Relaxed structures: Ca2Zn3Al

In Ca2Zn3Al, a fraction x of the Zn atoms was replaced by Cu. Every composition used one cell of 12 atoms with 6 of these sites, and the atoms and the lattice relaxed.

Ca2Zn3Al (P63/mmc), relaxed in PBEsol:
{"group": "P6_3/mmc", "cell": {"a": 5.57, "c": 8.676}, "sites": [["Al", "2a", 0, 0, 0], ["Ca", "4f", "1/3", "2/3", 0.0574], ["Zn", "6h", 0.1695, 0.339, 0.75]]}

Ca2Zn3Al (P63/mmc), relaxed in r2SCAN+D4:
{"group": "P6_3/mmc", "cell": {"a": 5.595, "c": 8.698}, "sites": [["Al", "2a", 0, 0, 0], ["Ca", "4f", "1/3", "2/3", 0.0571], ["Zn", "6h", 0.1687, 0.3375, 0.75]]}

Ca2Zn3Al (P63/mmc), relaxed in HSE06:
{"group": "P6_3/mmc", "cell": {"a": 5.692, "c": 8.851}, "sites": [["Al", "2a", 0, 0, 0], ["Ca", "4f", "1/3", "2/3", 0.0566], ["Zn", "6h", 0.1689, 0.3377, 0.75]]}

Ca2Zn3Al (P63/mmc), relaxed in HSEsol:
{"group": "P6_3/mmc", "cell": {"a": 5.617, "c": 8.751}, "sites": [["Al", "2a", 0, 0, 0], ["Ca", "4f", "1/3", "2/3", 0.0568], ["Zn", "6h", 0.169, 0.338, 0.75]]}

Ca2Zn2CuAl (Cmcm), relaxed in PBEsol:
{"group": "Cmcm", "cell": {"a": 5.49, "b": 9.497, "c": 8.642}, "sites": [["Al", "4a", 0, 0, 0], ["Ca", "8f", 0, 0.3316, 0.0581], ["Cu", "4c", 0, 0.1633, 0.75], ["Zn", "8g", 0.2447, 0.4163, 0.75]]}

Ca2Zn2CuAl (Cmcm), relaxed in HSE06:
{"group": "Cmcm", "cell": {"a": 5.594, "b": 9.731, "c": 8.851}, "sites": [["Al", "4a", 0, 0, 0], ["Ca", "8f", 0, 0.3317, 0.0568], ["Cu", "4c", 0, 0.1618, 0.75], ["Zn", "8g", 0.2463, 0.4178, 0.75]]}

Ca4Zn3Cu3Al2 (Pm), relaxed in PBEsol:
{"group": "Pm", "cell": {"a": 5.444, "b": 8.58, "c": 5.452, "beta": 119.62}, "sites": [["Al", "2c", 0.0018, 0.2479, 0.0039], ["Ca", "2c", 0.3356, 0.3072, 0.6665], ["Ca", "2c", 0.6641, 0.1896, 0.3333], ["Cu", "1a", 0.1605, 0, 0.3281], ["Cu", "1a", 0.6743, 0, 0.8397], ["Cu", "1b", 0.3283, 0.5, 0.1641], ["Zn", "1a", 0.1709, 0, 0.8265], ["Zn", "1b", 0.8296, 0.5, 0.1704], ["Zn", "1b", 0.8334, 0.5, 0.6638]]}

Ca4Zn3Cu3Al2 (Pm), relaxed in r2SCAN+D4:
{"group": "Pm", "cell": {"a": 5.469, "b": 8.614, "c": 5.469, "beta": 119.49}, "sites": [["Al", "2c", 0.0033, 0.2513, 0.0017], ["Ca", "2c", 0.3332, 0.3096, 0.6639], ["Ca", "2c", 0.6665, 0.1934, 0.3357], ["Cu", "1a", 0.1632, 0, 0.3271], ["Cu", "1b", 0.3249, 0.5, 0.1576], ["Cu", "1b", 0.8423, 0.5, 0.6774], ["Zn", "1a", 0.1698, 0, 0.8312], ["Zn", "1a", 0.6659, 0, 0.8351], ["Zn", "1b", 0.8278, 0.5, 0.169]]}

Ca4Zn3Cu3Al2 (Pm), relaxed in HSE06:
{"group": "Pm", "cell": {"a": 5.555, "b": 8.817, "c": 5.556, "beta": 119.37}, "sites": [["Al", "2c", 0.0019, 0.2512, 0.0007], ["Ca", "2c", 0.333, 0.308, 0.6647], ["Ca", "2c", 0.6667, 0.194, 0.3354], ["Cu", "1a", 0.1627, 0, 0.3252], ["Cu", "1b", 0.3214, 0.5, 0.1545], ["Cu", "1b", 0.8452, 0.5, 0.68], ["Zn", "1a", 0.1701, 0, 0.8335], ["Zn", "1a", 0.6675, 0, 0.8366], ["Zn", "1b", 0.8299, 0.5, 0.1687]]}

Ca4Zn3Cu3Al2 (Pm), relaxed in HSEsol:
{"group": "Pm", "cell": {"a": 5.483, "b": 8.705, "c": 5.483, "beta": 119.35}, "sites": [["Al", "2c", 0.0008, 0.2489, 0.002], ["Ca", "2c", 0.3354, 0.3061, 0.6667], ["Ca", "2c", 0.6645, 0.1916, 0.3332], ["Cu", "1a", 0.155, 0, 0.3219], ["Cu", "1a", 0.6795, 0, 0.8446], ["Cu", "1b", 0.3257, 0.5, 0.163], ["Zn", "1a", 0.1689, 0, 0.8293], ["Zn", "1b", 0.833, 0.5, 0.1701], ["Zn", "1b", 0.8363, 0.5, 0.6673]]}

Ca4ZnCu5Al2 (Amm2), relaxed in PBEsol:
{"group": "Amm2", "cell": {"a": 8.473, "b": 5.42, "c": 9.334}, "sites": [["Al", "4c", 0.2545, 0, 0.002], ["Ca", "4c", 0.1937, 0, 0.3339], ["Ca", "4c", 0.312, 0, 0.666], ["Cu", "2b", 0.5, 0, 0.1672], ["Cu", "4d", 0, 0.2457, 0.0824], ["Cu", "4e", 0.5, 0.249, 0.9171], ["Zn", "2a", 0, 0, 0.8299]]}

Ca4ZnCu5Al2 (Amm2), relaxed in HSE06:
{"group": "Amm2", "cell": {"a": 8.65, "b": 5.569, "c": 9.56}, "sites": [["Al", "4c", 0.2537, 0, 0.0015], ["Ca", "4c", 0.1957, 0, 0.3334], ["Ca", "4c", 0.3098, 0, 0.6661], ["Cu", "2b", 0.5, 0, 0.1644], ["Cu", "4d", 0, 0.2417, 0.0828], ["Cu", "4e", 0.5, 0.2446, 0.9182], ["Zn", "2a", 0, 0, 0.8316]]}

Ca2Cu3Al (P63/mmc), relaxed in PBEsol:
{"group": "P6_3/mmc", "cell": {"a": 5.374, "c": 8.441}, "sites": [["Al", "2a", 0, 0, 0], ["Ca", "4f", "1/3", "2/3", 0.0592], ["Cu", "6h", 0.1658, 0.3316, 0.75]]}

Ca2Cu3Al (P63/mmc), relaxed in r2SCAN+D4:
{"group": "P6_3/mmc", "cell": {"a": 5.4, "c": 8.473}, "sites": [["Al", "2a", 0, 0, 0], ["Ca", "4f", "1/3", "2/3", 0.0584], ["Cu", "6h", 0.1646, 0.3292, 0.75]]}

Ca2Cu3Al (P63/mmc), relaxed in HSE06:
{"group": "P6_3/mmc", "cell": {"a": 5.505, "c": 8.655}, "sites": [["Al", "2a", 0, 0, 0], ["Ca", "4f", "1/3", "2/3", 0.0571], ["Cu", "6h", 0.1635, 0.327, 0.75]]}

Ca2Cu3Al (P63/mmc), relaxed in HSEsol:
{"group": "P6_3/mmc", "cell": {"a": 5.433, "c": 8.542}, "sites": [["Al", "2a", 0, 0, 0], ["Ca", "4f", "1/3", "2/3", 0.0577], ["Cu", "6h", 0.1639, 0.3278, 0.75]]}
